Relaxed structures: amorphous Ge30Se55Te15

A learned potential made each cell by melting and quenching, and DFT then relaxed it at 0 K.

A cell of the glass, with its volume free (Ge30Se55Te15), relaxed in r2SCAN+rVV10:
100
Lattice="14.7866 0 0 0 14.7866 0 0 0 14.7866" pbc="T T T"
Ge 11.262 2.301 0.122
Ge 7.083 7.9 0.073
Se 10.167 4.416 0.416
Se 7.75 14.208 0.495
Se 1.757 13.867 0.639
Ge 14.45 5.896 0.754
Se 0.38 8.126 0.895
Se 7.048 5.728 1.024
Ge 9.997 9.144 1.453
Se 12.243 9.611 1.48
Se 1.529 4.591 1.626
Se 8.678 11.128 1.848
Te 3.685 7.837 1.898
Te 5.956 9.428 1.861
Se 10.575 0.99 1.998
Se 14.402 2.008 2.216
Se 12.754 5.754 2.398
Te 12.915 12.836 2.423
Ge 0.795 12.955 2.582
Te 4.861 3.651 2.665
Ge 12.672 0.624 3.04
Ge 13.708 8.025 2.988
Ge 7.979 6.212 3.163
Se 9.791 7.747 3.362
Se 1.674 10.875 3.392
Ge 4.483 6.047 3.617
Se 5.094 12.632 3.692
Se 8.951 4.143 3.843
Te 0.733 5.376 3.983
Se 7.371 1.014 4.181
Se 1.573 14.342 4.323
Ge 13.068 10.981 4.533
Ge 2.965 12.415 4.713
Ge 5.722 2.622 4.845
Se 6.388 6.929 4.756
Te 10.192 11.009 4.977
Se 9.973 13.547 5.129
Ge 5.773 14.361 5.172
Se 12.75 1.39 5.265
Se 2.964 5.529 5.347
Se 4.048 1.131 5.661
Ge 8.526 4.443 6.171
Ge 11.975 14.188 6.283
Se 13.558 12.463 6.438
Se 6.321 3.809 6.802
Se 9.323 6.56 6.931
Se 3.142 11.871 7.031
Se 13.285 5.415 7.148
Se 6.864 13.612 7.143
Se 10.623 10.048 7.302
Se 10.048 3.08 7.368
Se 6.543 9.829 7.364
Ge 11.05 5.168 7.897
Ge 5.404 11.896 7.854
Se 1.75 6.605 8.276
Se 11.195 0.079 8.418
Ge 8.566 10.293 8.532
Te 0.555 14.778 8.541
Se 4.398 0.62 8.856
Te 3.247 2.795 9.405
Ge 13.076 14.024 9.53
Te 14.321 6.123 9.571
Se 8.705 12.413 9.577
Se 5.377 5.947 9.711
Ge 12.109 7.801 9.985
Se 13.098 11.669 10.008
Se 11.225 5.487 10.232
Ge 3.155 6.655 10.206
Se 5.01 11.978 10.201
Te 0.858 1.986 10.485
Se 8.889 8.959 10.498
Ge 5.314 14.324 10.761
Se 3.185 8.946 10.858
Se 7.59 0.204 11.294
Te 0.502 8.7 11.54
Ge 8.693 11.103 11.553
Se 8.202 4.925 11.746
Se 1.673 12.882 11.688
Se 12.958 14.752 11.802
Ge 14.117 12.636 11.917
Ge 5.934 5.61 12.012
Te 2.206 5.188 12.18
Te 12.667 7.855 12.675
Se 10.184 1.72 12.845
Se 5.802 7.847 12.863
Se 4.427 4.081 13.019
Se 6.809 11.221 13.006
Se 10.342 11.968 13.037
Se 4.421 14.636 12.955
Te 13.45 5.182 13.216
Ge 2.571 8.277 13.335
Ge 6.669 0.459 13.447
Ge 8.732 3.472 13.552
Se 14.001 11.384 13.898
Ge 1.543 12.021 13.903
Se 9.336 8.264 14.159
Te 13.828 1.853 14.527
Se 6.723 2.617 14.502
Se 3.171 10.5 14.455
Ge 8.442 12.114 14.466

A cell of the glass, with its volume free (Ge30Se55Te15), relaxed in r2SCAN+rVV10:
100
Lattice="14.7127 0 0 0 14.7127 0 0 0 14.7127" pbc="T T T"
Ge 1.722 9.801 0.327
Se 10.726 6.974 0.459
Te 6.587 6.612 0.662
Se 9.175 13.124 0.773
Ge 5.13 14.388 0.943
Se 3.05 5.546 1.24
Se 14.551 8.576 1.183
Te 1.339 14.212 1.228
Ge 6.396 10.8 1.469
Te 8.739 9.677 1.561
Te 5.757 4.155 1.767
Te 2.271 2.01 1.855
Ge 8.395 3.649 1.936
Se 2.856 10.981 2.073
Se 12.307 13.395 2.17
Se 13.39 0.748 2.453
Te 4.638 9.261 2.612
Se 6.159 12.937 2.56
Se 4.576 1.269 2.685
Se 9.159 1.632 3.019
Ge 7.677 7.648 2.967
Te 9.766 5.701 3.171
Ge 2.036 5.71 3.305
Se 14.596 4.664 3.404
Ge 0.057 8.883 3.512
Se 10.95 10.824 4.162
Ge 12.826 12.232 4.19
Se 12.955 7.545 4.318
Se 0.244 11.157 4.276
Se 2.009 7.882 4.389
Ge 13.302 1.048 4.826
Ge 9.788 2.527 5.142
Se 3.03 4.447 5.086
Se 12.108 3.052 5.294
Ge 0.741 3.934 5.54
Se 8.868 4.698 5.483
Se 7.522 10.575 5.474
Te 6.097 6.721 5.57
Ge 11.901 9.185 5.622
Se 0.726 1.539 5.675
Se 12.678 13.798 5.968
Se 3.807 1.311 6.637
Se 10.163 8.045 6.746
Se 4.416 8.319 6.669
Se 9.25 0.916 6.779
Te 6.101 2.372 6.766
Se 13.465 9.999 7.207
Ge 5.93 10.058 7.182
Ge 8.96 10.031 7.28
Se 4.921 12.186 7.291
Se 14.447 4.992 7.386
Ge 5.779 4.966 7.502
Se 2.068 9.857 8.044
Se 10.239 11.902 7.968
Ge 13.252 2.893 8.146
Se 3.636 5.132 8.468
Se 1.685 13.543 8.574
Se 11.026 3.946 8.761
Ge 3.205 11.775 8.844
Ge 3.226 0.624 8.889
Ge 10.021 1.848 8.914
Se 7.689 5.231 8.928
Ge 11.928 10.536 8.905
Se 7.406 9.477 8.962
Se 11.64 0.096 9.422
Se 1.84 2.456 9.415
Ge 6.148 2.417 9.723
Te 1.374 8.543 10.127
Se 5.067 0.191 10.22
Se 11.006 8.787 10.243
Se 8.341 1.527 10.504
Se 13.295 11.579 10.541
Ge 3.923 5.619 10.783
Se 5.183 7.653 10.862
Ge 6.845 5.954 11.032
Se 4.106 11.473 11.016
Se 13.482 3.163 11.07
Ge 12.694 0.897 11.388
Ge 0.894 2.05 11.547
Te 1.571 5.552 11.823
Se 8.883 12.667 11.833
Se 0.063 14.544 11.817
Se 8.918 6.621 11.923
Ge 12.405 9.81 11.878
Ge 2.495 10.03 11.989
Se 5.482 4.317 12.126
Se 13.837 8.039 12.762
Te 12.337 6.083 13.28
Se 0.851 11.189 13.283
Te 2.017 3.378 13.526
Ge 10.531 12.989 13.512
Te 11.352 0.736 13.584
Se 3.32 8.608 13.721
Ge 7.534 13.013 13.753
Se 6.549 0.464 13.898
Se 5.993 11.201 13.873
Te 11.841 10.854 14.15
Ge 8.821 5.882 14.155
Se 3.27 13.843 14.314
Se 9.241 3.574 14.381

A cell of the glass, with its volume free (Ge30Se55Te15), relaxed in r2SCAN+rVV10:
100
Lattice="14.7571 0 0 0 14.7571 0 0 0 14.7571" pbc="T T T"
Se 9.828 5.151 0.326
Se 6.753 6.663 0.324
Ge 4.372 6.865 0.267
Se 2.289 14.229 0.501
Se 0.326 6.531 0.653
Se 8.326 13.687 0.851
Se 12.766 9.425 1.047
Se 6.692 2.718 1.067
Te 2.207 2.806 1.12
Ge 0.126 13.792 1.285
Te 1.943 10.613 1.465
Ge 0.177 8.691 1.701
Ge 8.71 3.659 1.782
Se 6.88 10.01 1.831
Ge 6.519 12.369 1.764
Se 10.501 2.013 2.147
Ge 1.782 5.251 2.109
Te 13.965 1.347 2.238
Se 3.652 6.708 2.507
Se 12.207 5.71 2.739
Ge 9.295 14.59 2.757
Te 0.545 12.193 3.297
Te 11.386 13.316 3.538
Se 8.255 5.008 3.641
Se 5.634 13.328 3.725
Te 2.804 1.274 3.815
Se 4.615 3.165 3.79
Se 0.039 8.503 4.061
Se 0.911 4.755 4.296
Ge 10.454 5.581 4.338
Ge 13.927 6.335 4.322
Se 0.162 0.938 4.463
Se 8.062 0.959 4.462
Ge 10.26 1.938 4.669
Se 5.052 9.561 4.809
Se 9.883 7.736 5.107
Ge 6.121 11.611 5.36
Se 11.61 0.164 5.518
Se 8.489 11.516 5.72
Se 11.057 3.793 5.87
Se 5.077 6.142 5.93
Se 12.545 10.416 5.88
Ge 4.669 3.826 6.047
Se 3.12 0.782 6.373
Ge 11.741 8.279 6.485
Se 13.233 6.425 6.613
Se 6.704 2.785 6.797
Ge 4.279 9.855 7.071
Se 4.946 12.137 7.316
Te 2.601 3.084 7.397
Se 1.966 9.771 7.542
Te 13.618 2.194 7.982
Ge 8.628 12.335 7.968
Se 7.39 14.367 8.094
Se 9.009 6.017 8.17
Ge 4.491 6.52 8.195
Ge 12.013 10.892 8.163
Ge 7.393 4.246 8.486
Se 2.181 6.228 8.494
Se 10.865 12.932 8.469
Se 5.586 8.566 8.599
Se 10.945 8.799 8.658
Se 14.033 11.311 9.281
Se 8.207 10.508 9.423
Te 1.975 14.073 9.481
Se 8.877 2.725 9.609
Ge 10.235 4.655 9.655
Te 12.873 4.141 9.796
Se 5.564 5.054 9.752
Ge 0.4 1.295 9.96
Te 2.438 9.852 10.043
Ge 6.498 14.23 10.326
Se 5.134 1.408 10.495
Se 14.062 7.501 10.508
Ge 1.816 7.269 10.806
Se 5.165 12.32 10.867
Se 1.327 3.157 11.044
Ge 13.772 9.762 11.077
Ge 7.367 11.585 11.343
Se 13.519 0.475 11.564
Se 10.608 5.811 11.728
Se 8.322 13.728 11.793
Ge 12.565 2.576 12.093
Se 7.321 3.811 12.293
Se 11.744 10.289 12.267
Te 2.133 13.89 12.293
Se 10.38 1.925 12.694
Te 4.251 0.968 12.809
Se 0.551 10.493 12.755
Se 7.711 9.838 12.886
Ge 9.543 4.116 12.989
Ge 0.729 1.982 13.282
Te 3.773 4.852 13.489
Te 3.719 9.018 13.743
Se 13.62 3.66 13.833
Ge 13.3 10.859 13.99
Ge 6.237 4.498 14.249
Ge 5.923 10.252 14.395
Se 5.192 12.494 14.571
Se 13.073 13.182 14.568

A cell of the glass, with its volume free (Ge30Se55Te15), relaxed in r2SCAN+rVV10:
100
Lattice="14.6833 0 0 0 14.6833 0 0 0 14.6833" pbc="T T T"
Ge 12.465 2.748 0.183
Te 8.403 8.537 0.161
Se 11.505 0.571 0.255
Se 11.442 10.246 0.263
Ge 14.228 11.948 0.617
Ge 7.021 6.37 0.651
Ge 13.05 8.642 1.067
Se 4.949 7.493 1.221
Te 1.421 13.582 1.238
Se 0.405 9.86 1.281
Se 8.276 12.375 1.285
Se 1.385 6.33 1.468
Se 12.089 11.988 1.681
Ge 5.942 12.103 1.739
Se 2.034 2.547 1.834
Se 8.028 4.788 1.997
Te 10.42 6.298 2.132
Se 4.81 14.165 2.148
Se 13.184 3.588 2.243
Ge 2.339 4.703 2.835
Se 4.837 4.559 2.958
Se 12.649 7.595 3.092
Se 6.112 10.602 3.549
Ge 8.323 11.485 3.502
Se 11.668 0.072 3.581
Ge 11.988 2.406 3.943
Se 9.985 9.87 3.908
Te 1.009 12.894 4.064
Se 9.751 3.077 4.258
Se 7.238 7.543 4.49
Ge 4.987 14.632 4.49
Ge 10.346 5.363 4.571
Se 3.816 8.107 4.677
Se 6.748 1.54 4.83
Ge 5.266 6.26 4.757
Ge 4.926 3.034 4.948
Se 8.546 13.473 4.868
Se 3.158 1.464 4.958
Se 1.31 4.915 4.958
Se 0.204 8.808 5.092
Te 1.964 10.709 5.435
Ge 1.863 7.177 5.613
Se 14.547 0.592 5.847
Se 12.299 5.601 5.787
Ge 12.441 14.223 5.769
Te 13.382 2.99 6.047
Se 4.831 12.89 6.089
Te 8.709 6.494 6.22
Ge 10.342 10.549 6.2
Te 12.701 11.691 6.166
Se 5.109 4.733 6.583
Ge 7.197 12.688 6.653
Se 8.166 10.597 7.236
Se 10.937 0.29 7.445
Te 11.155 8.604 7.755
Se 2.146 7.173 7.973
Te 14.317 6.506 8.263
Se 5.269 9.363 8.412
Te 7.308 14.238 8.742
Te 0.062 13.536 8.946
Ge 12.249 14.057 9.224
Se 3.143 1.703 9.291
Se 14.563 10.114 9.458
Te 3.963 11.288 9.526
Ge 12.192 10.169 9.612
Se 1.045 2.619 9.809
Se 11.018 12.194 10.109
Se 7.436 6.802 10.296
Ge 6.18 12.516 10.336
Ge 6.402 8.918 10.428
Ge 0.065 0.645 10.832
Se 12.402 1.163 10.812
Se 6.473 2.6 10.823
Te 14.218 5.572 10.787
Se 3.68 5.114 10.925
Se 7.672 10.768 11.141
Ge 4.135 2.759 11.157
Se 9.384 0.518 11.587
Se 11.732 8.931 11.617
Ge 0.54 10.97 11.618
Ge 5.708 6.094 11.818
Se 2.365 12.482 11.842
Ge 13.72 7.76 12.139
Se 4.774 8.355 12.215
Ge 7.152 0.858 12.303
Se 5.599 13.749 12.308
Se 1.1 8.912 12.601
Se 13.652 12.37 12.894
Ge 0.906 14.197 12.978
Se 3.308 1.735 13.175
Se 14.284 2.893 13.298
Se 6.644 4.831 13.54
Se 10.717 3.831 13.64
Ge 9.808 1.635 13.67
Te 2.495 5.729 13.916
Se 13.057 6.801 14.215
Ge 1.773 3.268 14.255
Se 7.582 1.509 14.541
Ge 5.886 9.112 14.463
Se 4.663 11.145 14.654

A cell of the glass, with its volume free (Ge30Se55Te15), relaxed in r2SCAN+rVV10:
100
Lattice="14.7059 0 0 0 14.7059 0 0 0 14.7059" pbc="T T T"
Se 10.837 1.278 0.47
Ge 0.805 6.056 0.502
Te 5.627 13.691 0.852
Te 8.228 3.788 1.012
Se 6.225 7.409 1.143
Se 1.464 8.298 1.348
Se 9.652 8.876 1.295
Se 14.589 1.739 1.492
Ge 13.842 8.23 1.62
Ge 9.341 14.51 1.634
Se 12.895 10.388 1.791
Te 5.338 1.534 2.047
Ge 12.312 1.813 2.234
Se 10.457 12.464 2.17
Se 2.838 1.455 2.35
Ge 6.79 5.415 2.386
Ge 7.856 8.233 2.656
Te 1.049 4.846 2.783
Se 11.455 3.906 2.967
Ge 11.309 9.063 2.983
Ge 3.312 6.329 3.103
Se 4.996 4.395 3.46
Se 12.731 7.246 3.512
Se 4.314 9.872 3.543
Se 1.453 12.5 3.492
Se 8.474 0.78 3.622
Se 12.536 0.273 3.976
Se 8.315 6.351 3.994
Ge 2.442 14.611 4.132
Ge 6.721 9.818 4.217
Se 7.215 12.123 4.159
Ge 9.574 11.907 4.295
Ge 3.258 11.774 4.826
Se 4.531 13.774 4.916
Ge 10.413 0.458 4.984
Se 10.242 9.741 4.999
Ge 11.706 3.832 5.318
Se 2.814 6.729 5.543
Ge 3.99 8.693 5.747
Se 0.923 0.716 5.82
Se 13.986 4.047 6.061
Se 3.929 2.863 6.162
Se 10.373 13.13 6.174
Se 10.806 5.801 6.311
Se 6.343 8.65 6.281
Se 10.365 2.252 6.508
Se 13.828 8.103 6.664
Te 2.67 10.544 7.014
Se 7.074 4.884 7.128
Ge 13.029 5.944 7.131
Ge 2.509 1.47 7.42
Se 7.011 1.149 7.753
Ge 5.659 3.092 7.798
Te 6.698 12.153 7.901
Se 12.798 11.089 8.43
Se 3.3 14.222 8.517
Te 13.373 1.773 8.774
Ge 13.751 8.958 8.873
Ge 5.648 14.295 8.918
Te 1.344 6.22 9.335
Se 9.333 9.572 9.325
Te 1.249 2.676 9.403
Te 7.971 5.728 9.379
Se 5.612 8.643 9.416
Te 10.008 13.782 9.538
Te 10.22 4.031 9.62
Se 4.452 3.457 9.806
Te 13.26 5.461 9.763
Ge 7.168 10.474 9.814
Se 1.191 8.72 9.907
Ge 10.896 11.313 9.866
Se 12.329 7.728 10.384
Se 14.495 13.193 10.908
Ge 13.198 0.495 11.04
Se 3.054 11.762 11.151
Se 5.962 14.468 11.228
Ge 5.329 2.045 11.571
Se 4.849 8.138 11.592
Se 10.936 0.046 11.672
Se 6.939 11.201 12.047
Se 7.528 2.689 12.139
Se 11.411 10.761 12.117
Ge 4.678 10.418 12.239
Te 10.662 4.586 12.36
Te 8.766 6.507 12.642
Ge 13.427 11.946 12.602
Se 14.107 1.867 12.734
Se 3.497 1.851 12.952
Se 1.698 5.134 13.292
Se 0.199 10.248 13.3
Ge 2.068 11.706 13.34
Ge 7.134 4.591 13.503
Se 4.95 5.385 13.475
Ge 14.512 0.165 14.363
Se 3.853 10.531 14.454
Se 12.792 13.269 14.461
Se 1.958 13.801 14.482
Se 7.823 14.336 14.521
Ge 3.397 3.754 14.578
Se 13.306 6.738 14.554

A cell of the glass, with its volume free (Ge30Se55Te15), relaxed in r2SCAN+rVV10:
100
Lattice="14.623 0 0 0 14.623 0 0 0 14.623" pbc="T T T"
Ge 5.258 7.183 0.083
Se 8.802 0.514 0.323
Ge 13.969 3.676 0.33
Se 3.227 8.412 0.291
Te 9.824 11.249 0.474
Se 0.626 5.651 0.635
Se 11.677 3.741 0.956
Ge 8.292 9.202 0.96
Se 5.479 2.481 1.302
Se 0.23 1.767 1.436
Se 12.681 8.606 1.642
Se 13.629 12.436 1.84
Ge 5.313 0.151 1.854
Se 9.253 7.364 2.138
Se 6.706 10.371 2.207
Se 2.98 14.402 2.17
Se 5.405 6.526 2.398
Ge 3.496 8.008 2.633
Te 14.429 10.135 2.621
Ge 8.828 0.793 2.733
Ge 1.044 5.237 2.894
Se 9.197 3.087 3.23
Ge 11.037 8.407 3.34
Se 10.636 13.991 3.327
Se 2.799 3.666 3.44
Se 1.551 7.331 3.851
Te 6.815 14.252 3.881
Se 13.889 4.172 4.09
Ge 6.468 8.826 4.119
Se 4.069 9.634 4.211
Te 7.123 4.003 4.508
Se 10.551 10.359 4.624
Se 0.771 0.541 4.914
Ge 1.09 2.904 4.93
Se 3.69 12.865 4.954
Se 11.605 6.917 5.113
Te 4.475 5.594 5.616
Se 9.964 13.908 5.586
Se 6.866 11.023 5.795
Se 4.596 1.705 5.855
Ge 12.184 0.415 6.004
Se 14.313 12.033 6.034
Ge 2.825 0.142 6.056
Se 11.529 2.842 6.175
Ge 10.859 8.764 6.399
Ge 4.922 12.019 6.794
Te 0.013 9.614 6.873
Ge 3.731 3.568 7.095
Te 8.196 4.201 7.113
Se 1.378 3.409 7.234
Se 8.751 8.091 7.347
Te 5.054 7.28 7.697
Ge 7.945 10.252 7.819
Se 3.335 10.552 7.81
Ge 14.4 13.242 8.093
Se 5.819 13.67 8.235
Se 9.521 11.971 8.25
Ge 11.629 3.516 8.414
Se 11.574 5.922 8.45
Te 12.407 9.433 8.385
Se 2.072 14.39 8.378
Se 1.009 6.565 8.459
Se 12.588 14.618 8.505
Ge 6.322 5.218 8.654
Se 4.602 3.66 9.294
Ge 2.544 12.152 9.36
Se 13.666 3.3 9.599
Ge 13.674 5.701 9.565
Se 6.49 9.893 9.643
Te 9.659 2.344 9.718
Se 0.302 11.912 10.018
Ge 5.98 12.183 10.098
Te 1.598 8.337 10.317
Te 7.789 6.07 10.632
Ge 9.423 11.771 10.616
Se 3.777 7.756 11.192
Se 3.923 12.23 11.267
Se 9.872 9.565 11.444
Se 11.255 12.875 11.602
Se 7.61 13.001 11.568
Te 13.817 6.954 11.86
Te 10.838 1.899 12.127
Se 6.601 2.249 12.168
Ge 6.808 4.608 12.508
Te 11.078 6.472 12.506
Se 14.504 3.156 12.716
Ge 11.242 10.879 12.942
Se 2.808 0.838 13.046
Se 13.755 14.137 13.017
Se 13.559 10.265 13.141
Ge 10.645 4.139 13.452
Se 4.749 5.189 13.506
Se 7.16 8.199 13.685
Ge 0.614 1.196 13.785
Se 2.094 11.616 14.165
Ge 14.414 12.222 14.24
Ge 7.294 2.236 14.454
Se 8.3 4.502 14.465
Se 5.575 13.412 14.499
Ge 3.221 13.671 14.539
